Relaxed point defects in BaLa2O4 (Pnma)

Each is one defect in a periodic cell, named by the atoms that it adds and removes. Nearby atoms may have rearranged, and its site needn't be the most stable one. Unless it was free, the lattice is the bulk crystal's, which may come from another functional.

Ba in place of one O atom (Ba13La24O47, charge -1, atomic moments summing to 1.5 μB), loosely relaxed in r2SCAN:
84
Lattice="10.7143 0 0 0 11.1082 0 0 0 12.6512" pbc="T T T"
O 1.367 2.816 0.16
O 1.379 6.48 0.174
O 1.367 10.141 0.162
O 4.621 2.861 1.092
O 4.611 6.478 1.061
O 4.622 10.099 1.093
La 9.955 2.782 1.387
La 9.948 6.479 1.43
La 9.955 10.177 1.388
La 6.239 0.927 1.455
La 6.282 4.657 1.494
La 6.282 8.304 1.496
Ba 2.666 0.926 1.779
Ba 2.679 4.648 1.888
Ba 2.681 8.311 1.89
O 7.679 2.783 2.19
O 7.679 10.177 2.188
O 7.687 6.481 2.279
O 10.603 0.925 2.703
O 10.658 4.621 2.679
O 10.662 8.338 2.676
O 5.294 0.926 3.637
O 5.289 4.637 3.658
O 5.289 8.326 3.661
O 2.308 2.787 4.085
O 2.304 6.48 4.067
O 2.307 10.171 4.09
Ba 8.128 0.925 4.341
Ba 8.027 4.639 4.499
Ba 8.023 8.318 4.504
La 0.884 0.926 4.873
La 4.552 2.775 4.914
La 0.858 4.646 4.871
La 4.562 6.48 4.94
La 0.854 8.314 4.871
La 4.549 10.188 4.918
O 9.918 6.477 5.245
O 9.989 2.837 5.257
O 9.987 10.123 5.255
O 6.795 2.86 6.132
O 6.793 10.102 6.134
O 6.718 6.48 6.204
O 4.091 0.932 6.466
O 3.973 4.661 6.552
O 3.971 8.299 6.554
O 0.609 0.927 7.211
O 0.576 4.732 7.224
O 0.567 8.229 7.222
La 6.64 0.929 7.497
La 9.672 2.758 7.644
La 9.667 10.199 7.642
La 9.695 6.478 7.678
La 6.095 4.619 7.859
La 6.093 8.342 7.861
Ba 2.258 3.019 8.033
Ba 2.253 9.934 8.041
Ba 2.603 6.477 8.218
O 8.366 4.63 8.573
O 8.367 8.33 8.57
O 8.501 0.926 8.839
Ba 4.13 0.921 9.091
O 5.547 6.479 9.185
O 5.827 2.779 9.257
O 5.833 10.177 9.266
O 0.079 2.817 9.823
O 0.077 10.14 9.824
O 0.105 6.48 9.862
O 3.071 4.729 10.381
O 3.07 8.226 10.378
Ba 8.028 2.762 10.807
Ba 8.023 6.479 10.806
Ba 8.03 10.199 10.81
La 0.789 0.924 11.095
La 0.785 4.628 11.177
La 0.786 8.33 11.18
La 4.431 6.48 11.31
La 4.49 2.952 11.432
La 4.491 10.007 11.435
O 6.002 0.926 11.787
O 6.081 4.666 11.783
O 6.081 8.292 11.786
O 9.457 0.927 12.406
O 9.383 4.662 12.446
O 9.383 8.296 12.446

La in place of one O atom (Ba12La25O47, charge +1), loosely relaxed in r2SCAN:
84
Lattice="10.7143 0 0 0 11.1082 0 0 0 12.6512" pbc="T T T"
O 9.137 0.941 0.046
O 1.355 6.473 0.134
O 1.355 2.907 0.347
O 1.366 10.059 0.321
O 4.676 2.767 0.93
O 4.669 10.202 0.915
O 4.629 6.475 0.979
La 6.377 0.931 1.287
La 6.27 4.633 1.353
La 9.945 6.485 1.386
La 6.254 8.328 1.352
La 9.877 2.867 1.624
La 9.877 10.1 1.61
Ba 2.708 4.647 1.842
Ba 2.696 8.309 1.835
Ba 2.906 0.929 1.957
O 7.672 6.486 2.198
O 7.635 2.795 2.31
O 7.634 10.161 2.294
O 0.061 0.927 2.631
O 10.611 4.708 2.798
O 10.632 8.267 2.786
O 5.27 0.913 3.486
O 5.322 4.627 3.543
O 5.309 8.334 3.542
O 2.391 2.768 4.125
O 2.312 6.487 4.072
O 2.402 10.199 4.137
Ba 8.035 0.934 4.437
Ba 8.054 4.708 4.419
Ba 8.051 8.247 4.407
La 0.946 0.935 4.793
La 4.693 2.778 4.819
La 4.594 6.471 4.828
La 4.679 10.175 4.827
La 0.948 4.662 4.911
La 0.94 8.325 4.925
O 9.981 2.775 5.16
O 9.975 10.199 5.153
O 10.026 6.506 5.379
O 6.722 6.481 6.13
O 6.938 2.82 6.204
O 7.013 10.121 6.251
O 4.274 0.938 6.421
O 4.055 4.64 6.436
O 4.064 8.269 6.416
O 0.639 4.602 7.279
O 0.619 8.442 7.302
La 9.503 2.982 7.435
La 9.406 10.021 7.417
La 6.201 0.937 7.804
La 6.137 4.662 7.783
La 9.84 6.5 7.76
La 6.114 8.275 7.794
Ba 2.788 2.87 7.924
Ba 2.907 10.018 7.933
Ba 2.665 6.46 8.192
O 8.619 0.941 8.368
O 8.374 4.71 8.65
O 8.35 8.264 8.59
La 0.813 0.78 9.048
O 5.464 2.773 9.027
O 5.348 6.465 9.041
O 5.453 10.196 9.043
O 0.116 6.483 9.913
O 10.635 2.598 10.163
O 10.433 10.273 10.193
O 3.009 4.62 10.373
O 3.02 8.318 10.395
O 2.829 1.01 10.494
Ba 8.06 2.769 10.816
Ba 7.986 6.475 10.825
Ba 7.975 10.168 10.855
La 4.431 2.798 11.191
La 0.762 4.596 11.175
La 0.754 8.377 11.161
La 4.396 10.184 11.2
La 4.383 6.479 11.254
O 6.042 0.936 11.584
O 6.051 4.647 11.628
O 6.015 8.313 11.625
La 0.72 0.941 11.93
O 9.329 4.599 12.501
O 9.318 8.35 12.518

La in place of one O atom (Ba12La25O47, charge +3), relaxed in r2SCAN:
84
Lattice="10.7143 0 0 0 11.1082 0 0 0 12.6512" pbc="T T T"
O 1.389 6.478 0.144
O 1.417 2.908 0.334
O 1.417 10.05 0.335
O 4.677 2.754 0.93
O 4.678 10.206 0.929
O 4.65 6.479 0.979
La 6.327 0.926 1.301
La 6.257 4.626 1.366
La 9.941 6.479 1.402
La 6.257 8.333 1.366
La 9.892 2.861 1.597
La 9.893 10.098 1.598
Ba 2.721 4.648 1.864
Ba 2.721 8.309 1.864
Ba 2.921 0.925 2.026
O 7.668 6.479 2.203
O 7.644 2.774 2.256
O 7.644 10.184 2.256
O 0.105 0.926 2.586
O 10.637 4.692 2.768
O 10.64 8.266 2.767
O 5.268 0.926 3.552
O 5.309 4.61 3.582
O 5.31 8.349 3.582
O 2.401 2.75 4.147
O 2.323 6.482 4.111
O 2.401 10.212 4.149
Ba 8.014 0.927 4.407
Ba 8.045 4.715 4.398
Ba 8.045 8.245 4.398
La 0.908 0.928 4.774
La 4.599 6.48 4.847
La 4.654 2.783 4.862
La 0.941 4.651 4.903
La 0.941 8.314 4.903
La 4.654 10.177 4.863
O 9.967 2.758 5.116
O 9.965 10.202 5.114
O 10.009 6.482 5.377
O 6.687 6.48 6.141
O 7.03 2.823 6.291
O 7.029 10.135 6.291
O 4.207 0.927 6.528
O 4.022 4.626 6.486
O 4.021 8.333 6.486
O 0.609 4.535 7.257
O 0.608 8.429 7.258
La 9.383 3.001 7.357
La 9.383 9.96 7.357
La 6.109 4.683 7.812
La 9.849 6.481 7.76
La 6.11 8.276 7.812
La 6.195 0.926 7.853
Ba 2.808 2.942 8.017
Ba 2.807 10.015 8.019
Ba 2.629 6.479 8.203
O 8.677 0.926 8.47
O 8.352 4.716 8.605
O 8.352 8.245 8.606
O 5.391 2.766 9.018
O 5.392 10.193 9.018
La 0.459 0.925 9.102
O 5.328 6.479 9.064
O 0.212 6.48 9.876
O 10.617 2.8 10.016
O 10.619 10.16 10.02
O 2.672 0.926 10.287
O 3.029 4.604 10.344
O 3.029 8.354 10.343
Ba 8.075 2.796 10.849
Ba 7.979 6.479 10.824
Ba 8.075 10.162 10.849
La 4.447 2.799 11.206
La 0.79 4.635 11.212
La 0.791 8.323 11.213
La 4.448 10.16 11.206
La 4.384 6.479 11.26
O 6.047 0.926 11.573
O 6.018 4.618 11.622
O 6.017 8.34 11.621
La 0.896 0.924 11.986
O 9.322 0.925 12.541
O 9.346 4.606 12.49
O 9.347 8.35 12.49

La in place of one O atom (Ba12La25O47, charge +5), relaxed in r2SCAN:
84
Lattice="10.7143 0 0 0 11.1082 0 0 0 12.6512" pbc="T T T"
O 1.38 6.48 0.078
O 1.436 2.891 0.249
O 1.434 10.069 0.248
O 4.692 2.758 0.954
O 4.646 6.48 1.002
O 4.691 10.204 0.954
La 6.368 0.927 1.341
La 6.256 4.627 1.393
La 9.962 6.479 1.413
La 6.257 8.335 1.392
La 9.911 2.859 1.542
La 9.911 10.102 1.543
Ba 2.709 4.639 1.863
Ba 2.71 8.32 1.861
Ba 2.953 0.927 1.957
O 7.693 6.481 2.208
O 7.684 2.773 2.268
O 7.684 10.187 2.268
O 0.177 0.927 2.57
O 10.6 4.67 2.804
O 10.6 8.29 2.805
O 5.297 0.926 3.598
O 5.329 4.603 3.6
O 5.33 8.357 3.6
O 2.402 2.776 4.105
O 2.306 6.48 4.135
O 2.401 10.184 4.103
Ba 8.053 4.715 4.385
Ba 8.053 8.245 4.387
Ba 8.016 0.925 4.451
La 0.934 0.927 4.655
La 4.602 6.48 4.844
La 4.626 2.796 4.859
La 0.945 4.647 4.932
La 0.946 8.313 4.933
La 4.625 10.164 4.858
O 10.052 2.638 5.261
O 10.055 10.323 5.266
O 10.04 6.479 5.426
O 6.695 6.479 6.157
O 7.032 2.865 6.313
O 7.034 10.092 6.315
O 4.024 4.64 6.491
O 4.024 8.32 6.491
O 4.071 0.926 6.59
O 0.585 4.461 7.308
O 0.586 8.492 7.309
La 9.243 3.085 7.387
La 9.246 9.871 7.391
La 6.129 0.925 7.84
La 6.082 4.714 7.826
La 9.855 6.478 7.791
La 6.082 8.245 7.825
Ba 2.87 3.015 8.118
Ba 2.869 9.943 8.119
Ba 2.62 6.48 8.183
O 8.703 0.925 8.32
O 8.325 4.753 8.675
O 8.325 8.202 8.676
La 0.453 0.927 8.757
O 5.412 2.762 9.033
O 5.411 10.197 9.032
O 5.268 6.48 9.083
O 0.247 6.479 9.857
O 2.504 0.925 10.004
O 10.652 2.58 9.975
O 10.65 10.378 9.97
O 3.031 4.588 10.346
O 3.03 8.371 10.347
Ba 8.077 2.779 10.868
Ba 7.948 6.479 10.865
Ba 8.075 10.183 10.869
La 0.784 4.621 11.179
La 0.782 8.339 11.179
La 4.486 2.822 11.253
La 4.339 6.481 11.285
La 4.485 10.138 11.253
O 6.057 0.926 11.596
O 5.997 4.597 11.64
O 5.997 8.362 11.639
La 0.892 0.927 11.846
O 9.38 4.591 12.466
O 9.379 8.368 12.466
O 9.337 0.926 12.552

La in place of one O atom (Ba12La25O47, charge -1), loosely relaxed in r2SCAN:
84
Lattice="10.7143 0 0 0 11.1082 0 0 0 12.6512" pbc="T T T"
O 1.436 2.869 0.159
O 1.34 6.479 0.163
O 1.439 10.09 0.161
O 4.619 6.479 1.046
O 4.594 2.887 1.246
O 4.594 10.07 1.254
La 6.214 0.925 1.397
La 9.953 2.786 1.399
La 9.945 6.481 1.423
La 9.955 10.174 1.398
La 6.316 4.657 1.46
La 6.314 8.3 1.464
Ba 2.665 0.927 1.804
Ba 2.643 4.679 1.896
Ba 2.643 8.278 1.898
O 7.69 2.737 2.199
O 7.692 10.221 2.198
O 7.711 6.478 2.271
O 10.633 0.926 2.717
O 10.598 4.629 2.746
O 10.598 8.332 2.747
O 5.361 0.925 3.608
O 5.405 4.67 3.654
O 5.403 8.288 3.656
O 2.296 2.807 4.06
O 2.294 6.48 4.106
O 2.295 10.152 4.058
Ba 8.136 0.925 4.346
Ba 8.069 4.634 4.491
Ba 8.073 8.328 4.489
La 4.575 2.789 4.774
La 4.575 10.168 4.778
La 0.953 0.926 4.915
La 0.888 4.626 4.924
La 4.587 6.478 4.89
La 0.888 8.334 4.928
O 10.016 2.754 5.336
O 9.981 6.481 5.34
O 10.018 10.205 5.338
O 6.753 2.781 6.053
O 6.753 10.177 6.051
O 6.756 6.482 6.168
O 4.025 0.928 6.354
O 4.021 4.663 6.482
O 4.013 8.298 6.481
O 0.753 0.928 7.314
O 0.665 4.654 7.303
O 0.669 8.309 7.307
La 6.266 0.925 7.463
La 9.798 2.774 7.732
La 9.73 6.48 7.716
La 9.8 10.185 7.734
La 6.12 4.635 7.77
La 6.121 8.325 7.769
Ba 2.644 2.872 8.026
Ba 2.649 10.099 8.036
Ba 2.616 6.48 8.168
O 8.383 0.925 8.493
O 8.383 4.598 8.543
O 8.382 8.36 8.546
O 5.409 2.807 9.003
O 5.405 10.148 8.997
O 5.569 6.48 9.123
O 10.689 2.752 9.929
O 10.681 6.481 9.902
O 10.69 10.21 9.93
La 4.462 0.92 9.985
O 2.969 4.814 10.26
O 2.964 8.138 10.259
Ba 7.949 2.781 10.799
Ba 7.973 6.48 10.812
Ba 7.945 10.181 10.8
La 0.764 4.63 11.134
La 0.762 8.33 11.135
La 0.806 0.927 11.157
La 4.412 6.479 11.249
La 4.204 3.062 11.584
La 4.198 9.878 11.6
O 6.205 0.933 11.687
O 6.051 4.655 11.746
O 6.058 8.303 11.75
O 9.45 0.928 12.454
O 9.332 4.631 12.461
O 9.333 8.328 12.461

La in place of one O atom (Ba12La25O47, charge -3, atomic moments summing to 2 μB), loosely relaxed in r2SCAN:
84
Lattice="10.7143 0 0 0 11.1082 0 0 0 12.6512" pbc="T T T"
O 1.411 6.481 0.166
O 1.409 2.805 0.281
O 1.421 10.158 0.281
O 4.679 2.768 0.99
O 4.653 6.48 0.994
O 4.675 10.184 0.997
La 6.304 0.924 1.402
La 6.279 4.626 1.412
La 9.987 6.478 1.441
La 6.279 8.332 1.408
La 9.973 10.163 1.542
La 9.975 2.791 1.557
Ba 2.733 4.625 1.846
Ba 2.739 8.326 1.839
Ba 2.783 0.922 1.977
O 7.67 2.772 2.191
O 7.686 6.484 2.171
O 7.676 10.176 2.207
O 0.108 4.67 2.627
O 0.113 8.289 2.624
O 0.068 0.917 2.68
O 5.278 0.917 3.598
O 5.257 4.611 3.584
O 5.256 8.334 3.583
O 2.366 2.727 4.057
O 2.35 6.453 4.056
O 2.375 10.21 4.079
Ba 8.01 4.686 4.408
Ba 8.006 8.248 4.41
Ba 8.029 0.913 4.461
La 0.81 0.939 4.936
La 4.574 2.761 4.929
O 9.91 2.868 4.907
La 0.925 4.614 4.902
La 4.564 6.47 4.889
La 0.948 8.304 4.871
La 4.576 10.182 4.926
O 9.946 10.05 4.965
O 10.009 6.48 5.119
O 6.841 2.762 6.174
O 6.661 6.491 6.156
O 6.876 10.156 6.218
O 4.11 0.913 6.502
O 4.007 4.618 6.482
O 3.987 8.329 6.48
O 0.692 4.827 7.248
O 0.65 8.238 7.224
La 9.395 3.118 7.266
La 9.411 9.807 7.252
La 9.698 6.457 7.606
La 6.177 0.926 7.838
La 6.181 4.656 7.791
La 6.137 8.293 7.811
Ba 2.648 2.919 8.209
Ba 2.587 6.486 8.189
Ba 2.652 10.055 8.217
La 10.588 0.955 8.51
O 8.286 8.297 8.841
O 8.303 4.726 8.87
O 8.243 0.952 8.968
O 5.461 2.799 9.073
O 5.374 6.467 9.073
O 5.423 10.165 9.068
O 0.136 6.494 9.891
O 0.205 2.765 9.957
O 0.253 10.21 9.961
O 3.051 4.636 10.483
O 3.061 8.328 10.473
O 3.131 0.934 10.597
Ba 8.081 2.812 10.833
Ba 8.027 6.498 10.835
Ba 8.09 10.181 10.822
La 0.771 4.652 11.202
La 0.781 8.322 11.204
La 4.501 2.782 11.251
La 4.426 6.48 11.262
La 4.495 10.184 11.263
La 0.944 0.928 11.511
O 6.117 0.922 11.701
O 6.079 4.649 11.708
O 6.077 8.323 11.702
O 9.415 4.62 12.504
O 9.412 8.352 12.502
O 9.448 0.922 12.554

La in place of one O atom (Ba12La25O47, charge +2, atomic moments summing to 0.5 μB), loosely relaxed in r2SCAN:
84
Lattice="10.7143 0 0 0 11.1082 0 0 0 12.6512" pbc="T T T"
O 1.38 6.478 0.153
O 1.401 2.894 0.332
O 1.402 10.067 0.332
O 4.673 2.756 0.936
O 4.674 10.204 0.934
O 4.643 6.48 0.986
La 6.332 0.926 1.308
La 6.258 4.625 1.365
La 9.94 6.479 1.403
La 6.258 8.335 1.365
La 9.896 2.849 1.597
La 9.897 10.111 1.597
Ba 2.714 4.645 1.859
Ba 2.713 8.314 1.86
Ba 2.895 0.926 2.012
O 7.668 6.479 2.205
O 7.644 2.78 2.265
O 7.644 10.179 2.263
O 0.076 0.926 2.627
O 10.643 4.693 2.764
O 10.644 8.266 2.763
O 5.273 0.924 3.535
O 5.316 4.614 3.574
O 5.312 8.345 3.572
O 2.39 2.75 4.142
O 2.321 6.481 4.101
O 2.392 10.209 4.141
Ba 8.018 0.926 4.412
Ba 8.04 4.712 4.402
Ba 8.041 8.245 4.401
La 0.904 0.927 4.808
La 4.597 6.479 4.842
La 4.646 2.78 4.86
La 0.937 4.648 4.904
La 0.936 8.316 4.906
La 4.646 10.179 4.858
O 9.962 2.777 5.109
O 9.96 10.182 5.106
O 10.008 6.482 5.37
O 6.692 6.48 6.136
O 7.023 2.825 6.28
O 7.03 10.13 6.283
O 4.262 0.925 6.473
O 4.038 4.626 6.453
O 4.038 8.332 6.456
La 9.368 2.994 7.35
O 0.602 4.538 7.255
O 0.601 8.423 7.256
La 9.369 9.972 7.35
La 6.194 0.926 7.847
La 6.11 4.679 7.806
La 9.845 6.48 7.758
La 6.109 8.28 7.806
Ba 2.803 2.926 8.034
Ba 2.803 10.033 8.031
Ba 2.644 6.479 8.202
O 8.623 0.928 8.475
O 8.344 4.721 8.622
O 8.345 8.239 8.612
La 0.481 0.92 9.032
O 5.418 2.774 9.026
O 5.418 10.186 9.027
O 5.331 6.479 9.062
O 0.203 6.48 9.876
O 10.628 2.796 10.028
O 10.618 10.158 10.032
O 2.781 0.929 10.369
O 3.033 4.613 10.384
O 3.033 8.346 10.382
Ba 8.075 2.791 10.832
Ba 7.98 6.479 10.824
Ba 8.073 10.168 10.834
La 4.444 2.789 11.208
La 0.785 4.63 11.211
La 0.784 8.329 11.212
La 4.443 10.171 11.208
La 4.389 6.48 11.268
O 6.057 0.927 11.585
O 6.034 4.629 11.632
O 6.032 8.33 11.631
La 0.878 0.927 11.909
O 9.346 4.605 12.494
O 9.346 8.351 12.494
O 9.298 0.927 12.576

La in place of one O atom (Ba12La25O47, charge +4, atomic moments summing to 0.4 μB), relaxed in r2SCAN:
84
Lattice="10.7143 0 0 0 11.1082 0 0 0 12.6512" pbc="T T T"
O 1.385 6.478 0.118
O 1.426 2.904 0.299
O 1.426 10.055 0.301
O 4.682 2.754 0.935
O 4.683 10.205 0.935
O 4.644 6.48 0.985
La 6.345 0.926 1.307
La 6.253 4.629 1.373
La 9.945 6.479 1.404
La 6.253 8.331 1.373
La 9.894 2.865 1.585
La 9.894 10.094 1.587
Ba 2.714 4.647 1.865
Ba 2.714 8.311 1.866
Ba 2.95 0.925 2.007
O 7.674 6.479 2.208
O 7.654 2.774 2.258
O 7.654 10.184 2.258
O 0.168 0.927 2.547
O 10.629 4.686 2.779
O 10.632 8.273 2.778
O 5.277 0.925 3.569
O 5.314 4.606 3.591
O 5.314 8.353 3.591
O 2.4 2.753 4.141
O 2.317 6.481 4.126
O 2.4 10.208 4.141
Ba 7.993 0.927 4.426
Ba 8.047 4.716 4.396
Ba 8.046 8.244 4.397
La 0.896 0.927 4.715
La 4.601 6.479 4.846
La 4.641 2.788 4.86
La 0.943 4.648 4.912
La 0.943 8.314 4.912
La 4.641 10.172 4.861
O 9.983 2.713 5.149
O 9.982 10.247 5.147
O 10.026 6.481 5.395
O 6.689 6.48 6.144
O 7.045 2.84 6.312
O 7.045 10.118 6.311
O 4.023 4.629 6.493
O 4.023 8.33 6.494
O 4.187 0.927 6.555
O 0.597 4.495 7.274
O 0.597 8.467 7.274
La 9.328 3.038 7.363
La 9.327 9.923 7.361
La 6.102 4.694 7.815
La 9.857 6.481 7.768
La 6.103 8.266 7.815
La 6.177 0.925 7.857
Ba 2.842 2.965 8.044
Ba 2.842 9.993 8.045
Ba 2.628 6.479 8.196
O 8.717 0.925 8.397
O 8.349 4.727 8.618
O 8.349 8.234 8.618
La 0.457 0.925 9.012
O 5.39 2.767 9.02
O 5.39 10.192 9.02
O 5.321 6.48 9.075
O 0.222 6.481 9.867
O 10.622 2.72 10.028
O 10.623 10.24 10.031
O 2.608 0.925 10.209
O 3.027 4.598 10.325
O 3.027 8.361 10.326
Ba 7.965 6.479 10.833
Ba 8.07 2.794 10.866
Ba 8.071 10.164 10.867
La 4.45 2.805 11.22
La 0.79 4.632 11.199
La 0.791 8.327 11.201
La 4.451 10.155 11.22
La 4.371 6.479 11.264
O 6.049 0.926 11.572
O 6.008 4.611 11.627
O 6.008 8.347 11.627
La 0.886 0.925 11.974
O 9.317 0.926 12.548
O 9.358 4.599 12.484
O 9.358 8.358 12.485

La in place of one O atom (Ba12La25O47, charge -2, atomic moments summing to 0.4 μB), loosely relaxed in r2SCAN:
84
Lattice="10.7143 0 0 0 11.1082 0 0 0 12.6512" pbc="T T T"
O 1.409 6.48 0.132
O 1.409 2.807 0.257
O 1.408 10.153 0.259
O 4.669 2.765 1.005
O 4.644 6.481 1.012
O 4.668 10.192 1.005
La 6.313 0.923 1.408
La 6.276 4.623 1.41
La 9.987 6.479 1.423
La 6.278 8.338 1.406
La 9.977 2.803 1.535
La 9.976 10.157 1.533
Ba 2.723 4.63 1.837
Ba 2.72 8.328 1.834
Ba 2.783 0.925 1.971
O 7.683 2.778 2.204
O 7.687 6.482 2.165
O 7.684 10.179 2.206
O 0.096 4.673 2.63
O 0.094 8.286 2.632
O 0.077 0.926 2.668
O 5.304 0.926 3.614
O 5.269 4.612 3.591
O 5.277 8.346 3.594
O 2.374 2.736 4.088
O 2.362 6.48 4.059
O 2.372 10.222 4.086
Ba 8.031 4.688 4.403
Ba 8.032 8.269 4.404
Ba 8.044 0.927 4.482
La 0.807 0.927 4.898
La 4.586 2.767 4.918
La 0.937 4.643 4.89
La 4.585 6.48 4.876
La 0.937 8.319 4.89
La 4.585 10.192 4.917
O 9.951 2.872 4.972
O 9.95 10.087 4.97
O 10.02 6.477 5.134
O 6.921 2.827 6.245
O 6.694 6.477 6.177
O 6.92 10.134 6.244
O 4.158 0.925 6.511
O 4.007 4.622 6.482
O 4.002 8.336 6.476
La 9.376 3.127 7.317
O 0.688 4.746 7.252
O 0.686 8.214 7.251
La 9.376 9.827 7.31
La 9.707 6.479 7.602
La 6.109 4.665 7.818
La 6.109 8.292 7.816
La 6.189 0.927 7.854
Ba 2.688 2.931 8.205
Ba 2.581 6.479 8.18
Ba 2.689 10.033 8.206
La 10.641 0.922 8.489
O 8.28 4.692 8.79
O 8.278 8.27 8.793
O 8.296 0.93 8.958
O 5.437 2.786 9.082
O 5.339 6.481 9.084
O 5.44 10.172 9.08
O 0.166 2.743 9.923
O 0.096 6.481 9.885
O 0.166 10.216 9.93
O 3.043 4.623 10.461
O 3.045 8.338 10.462
O 3.115 0.926 10.586
Ba 8.068 2.788 10.843
Ba 8.017 6.48 10.821
Ba 8.07 10.173 10.843
La 0.764 4.64 11.176
La 0.764 8.319 11.179
La 4.48 2.781 11.271
La 4.403 6.479 11.28
La 4.484 10.182 11.27
La 0.934 0.925 11.505
O 6.109 0.928 11.705
O 6.065 4.649 11.703
O 6.065 8.31 11.701
O 9.433 0.928 12.542
O 9.409 4.614 12.483
O 9.407 8.345 12.486

La in place of one Ba atom (Ba11La25O48, charge +1), loosely relaxed in r2SCAN:
84
Lattice="10.7143 0 0 0 11.1082 0 0 0 12.6512" pbc="T T T"
O 1.338 6.487 0.167
O 1.457 2.575 0.318
O 1.457 10.379 0.309
O 4.471 2.628 1.049
O 4.648 6.484 0.975
O 4.487 10.325 1.048
La 6.21 0.926 1.436
La 6.257 4.637 1.43
La 6.262 8.326 1.433
La 9.914 2.775 1.454
La 9.943 6.477 1.451
La 9.927 10.189 1.456
La 2.551 0.923 1.742
Ba 2.703 4.636 1.848
Ba 2.704 8.349 1.857
O 7.637 6.478 2.198
O 7.664 10.18 2.248
O 7.657 2.783 2.25
O 0.178 0.931 2.603
O 10.629 4.622 2.724
O 10.625 8.335 2.724
O 5.219 4.627 3.562
O 5.226 8.333 3.564
O 5.352 0.928 3.661
O 2.329 2.696 3.921
O 2.32 10.25 3.955
O 2.291 6.479 4.103
Ba 8.006 0.927 4.525
Ba 8.047 4.617 4.484
Ba 8.05 8.34 4.482
La 0.927 0.928 4.917
La 4.557 2.77 4.862
La 0.912 4.618 4.898
La 4.572 6.482 4.878
La 0.911 8.34 4.897
La 4.559 10.189 4.856
O 10.002 2.761 5.315
O 10.012 6.473 5.319
O 10.002 10.201 5.314
O 6.713 2.784 6.133
O 6.716 6.48 6.121
O 6.711 10.174 6.134
O 3.968 0.924 6.512
O 3.987 4.63 6.515
O 3.987 8.333 6.517
O 0.717 0.926 7.314
O 0.718 4.631 7.281
O 0.716 8.328 7.279
La 9.806 2.779 7.726
La 9.802 6.479 7.71
La 9.805 10.179 7.725
La 6.119 0.928 7.793
La 6.135 4.623 7.778
La 6.135 8.335 7.78
Ba 2.671 2.777 8.174
Ba 2.661 6.482 8.154
Ba 2.665 10.181 8.182
O 8.41 0.926 8.558
O 8.413 4.639 8.571
O 8.413 8.319 8.57
O 5.438 2.78 9.075
O 5.489 6.478 9.104
O 5.437 10.181 9.075
O 0.102 2.804 9.91
O 0.121 6.478 9.906
O 0.098 10.157 9.907
O 3.043 0.929 10.382
O 3.046 4.618 10.452
O 3.049 8.34 10.455
Ba 8.012 2.773 10.81
Ba 8.003 6.484 10.801
Ba 8.01 10.186 10.807
La 0.76 0.922 11.149
La 0.777 4.649 11.19
La 0.776 8.312 11.18
La 4.434 2.755 11.267
La 4.441 6.477 11.253
La 4.432 10.207 11.268
O 6.078 0.927 11.682
O 6.061 4.583 11.722
O 6.061 8.375 11.723
O 9.363 0.926 12.446
O 9.394 4.6 12.456
O 9.398 8.36 12.458
